Relaxed structures: R-3m SrCN2(01-12) on I4mm Pb2ZrTiO6(100) [perovskite (110)]

2 cells of SrCN2(01-12) on 1 of Pb2ZrTiO6(100), with [01-1-1] along [010]; the film is strained by +4.8% and +2.7% in the plane and −1.7% along its normal. The learned potential PET-MAD placed the film on the substrate, for up to three pairs of terminations. DFT then relaxed up to 6 Å on each side of the interface, with the rest of the substrate held and the rest of the film rigid, and the same atoms of each slab alone.

The interface (12 C, 24 N, 42 O, 14 Pb, 12 Sr, 7 Ti and 7 Zr atoms), relaxed in r2SCAN+rVV10:
118
Lattice="5.683 0 0 0 8.287 0 0 0 50.4" pbc="T T F"
O 4.354 2.398 7.169
O 1.814 6.647 7.209
Pb 3.121 4.222 7.892
Pb 2.779 0.2 8.168
O 5.481 4.531 8.301
Zr 0.247 6.495 8.344
O 0.293 0.46 8.4
Ti 5.592 2.329 8.436
O 1.728 2.713 9.284
O 4.044 6.805 9.547
O 4.578 2.457 9.928
O 1.276 6.538 9.982
O 2.655 0.429 11.004
Zr 2.811 2.402 11.036
Ti 2.923 6.496 11.033
O 3.03 4.661 11.109
Pb 0.16 0.108 11.181
Pb 5.585 4.305 11.233
O 1.462 6.78 12.485
O 4.221 6.78 12.485
O 1.379 2.637 12.568
O 4.304 2.637 12.568
Pb 2.841 0.069 13.947
O 0 0.53 13.947
Ti 0 2.364 13.947
Pb 2.841 4.212 13.947
O 0 4.537 13.947
Zr 0 6.49 13.947
O 1.379 2.637 15.326
O 4.304 2.637 15.326
O 1.462 6.78 15.409
O 4.221 6.78 15.409
Pb 0 0.069 16.788
O 2.841 0.393 16.788
Zr 2.841 2.346 16.788
Pb 0 4.212 16.788
O 2.841 4.674 16.788
Ti 2.841 6.507 16.788
O 1.462 6.78 18.168
O 4.221 6.78 18.168
O 1.379 2.637 18.251
O 4.304 2.637 18.251
Pb 2.841 0.069 19.63
O 0 0.53 19.63
Ti 0 2.364 19.63
Pb 2.841 4.212 19.63
O 0 4.537 19.63
Zr 0 6.49 19.63
O 1.379 2.637 21.009
O 4.304 2.637 21.009
O 4.166 6.75 21.047
O 1.421 6.734 21.114
O 2.724 0.391 22.425
Pb 0.136 4.269 22.35
O 2.8 4.647 22.423
Pb 0.22 0.09 22.509
Zr 2.892 2.342 22.479
Ti 2.881 6.47 22.464
O 1.272 2.678 23.847
O 1.486 6.726 23.835
O 4.225 6.77 23.832
O 4.115 2.534 24.092
O 0.095 0.505 25.245
Ti 0.062 2.345 25.257
Zr 5.681 6.45 25.273
O 5.416 4.495 25.418
Pb 3.046 8.222 25.391
Pb 2.846 3.97 25.481
O 1.105 2.641 26.703
O 4.493 7.005 26.753
N 4.103 2.398 26.964
N 1.538 6.543 26.968
C 3.398 1.78 27.785
C 2.263 5.915 27.761
Sr 0.283 0.407 27.911
Sr 5.476 4.428 27.945
N 2.883 5.203 28.521
N 2.777 1.109 28.582
N 5.271 3.552 30.43
N 5.306 7.733 30.406
C 0.719 3.534 30.937
C 0.743 7.69 30.929
Sr 3.54 1.473 30.965
Sr 3.526 5.643 30.951
N 1.844 3.525 31.436
N 1.868 7.656 31.435
N 3.711 1.384 33.538
N 3.711 5.527 33.538
C 4.838 1.509 34.021
Sr 1.995 3.581 34.023
C 4.838 5.652 34.021
Sr 1.995 7.725 34.023
N 0.283 1.631 34.505
N 0.283 5.774 34.505
N 2.261 3.455 36.603
N 2.261 7.599 36.603
Sr 0.545 1.509 37.087
C 3.389 3.58 37.086
Sr 0.545 5.653 37.087
C 3.389 7.724 37.086
N 4.516 3.703 37.569
N 4.516 7.846 37.569
N 0.648 1.569 39.727
N 0.648 5.713 39.727
C 1.824 1.575 40.089
C 1.824 5.718 40.089
Sr 4.676 3.644 40.176
Sr 4.676 7.787 40.176
N 3 1.576 40.451
N 3 5.719 40.451
N 4.539 3.644 42.849
N 4.539 7.788 42.849
Sr 2.863 1.568 43.008
Sr 2.863 5.711 43.008
C 0.079 3.642 43.063
C 0.079 7.786 43.063
N 1.292 3.638 43.225
N 1.292 7.781 43.225

The strained slab of R-3m SrCN2(01-12) alone (12 C, 24 N and 12 Sr atoms), relaxed in r2SCAN+rVV10:
48
Lattice="5.683 0 0 0 8.287 0 0 0 28.8" pbc="T T F"
N 1.274 1.421 6.797
N 1.273 5.562 6.785
C 2.491 1.419 6.943
C 2.489 5.562 6.94
Sr 5.39 3.491 6.99
Sr 5.392 7.634 6.99
N 3.718 1.417 7.131
N 3.716 5.563 7.134
N 5.209 3.489 9.54
N 5.21 7.633 9.54
Sr 3.531 1.419 9.807
Sr 3.533 5.563 9.809
C 0.704 3.491 9.902
C 0.705 7.634 9.902
N 1.887 3.495 10.249
N 1.887 7.636 10.251
N 3.712 1.357 12.396
N 3.712 5.5 12.396
C 4.84 1.482 12.879
Sr 1.997 3.554 12.88
C 4.84 5.625 12.879
Sr 1.997 7.698 12.88
N 0.285 1.604 13.363
N 0.285 5.747 13.363
N 2.263 3.429 15.46
N 2.263 7.572 15.46
Sr 0.547 1.482 15.944
C 3.39 3.553 15.943
Sr 0.547 5.626 15.944
C 3.39 7.697 15.943
N 4.518 3.675 16.427
N 4.518 7.819 16.427
N 0.65 1.542 18.584
N 0.65 5.686 18.584
C 1.826 1.548 18.946
C 1.826 5.691 18.946
Sr 4.678 3.617 19.033
Sr 4.678 7.76 19.033
N 3.002 1.549 19.309
N 3.002 5.692 19.309
N 4.54 3.618 21.706
N 4.54 7.761 21.706
Sr 2.865 1.541 21.865
C 0.081 3.615 21.92
Sr 2.865 5.684 21.865
C 0.081 7.759 21.92
N 1.294 3.611 22.083
N 1.294 7.754 22.083
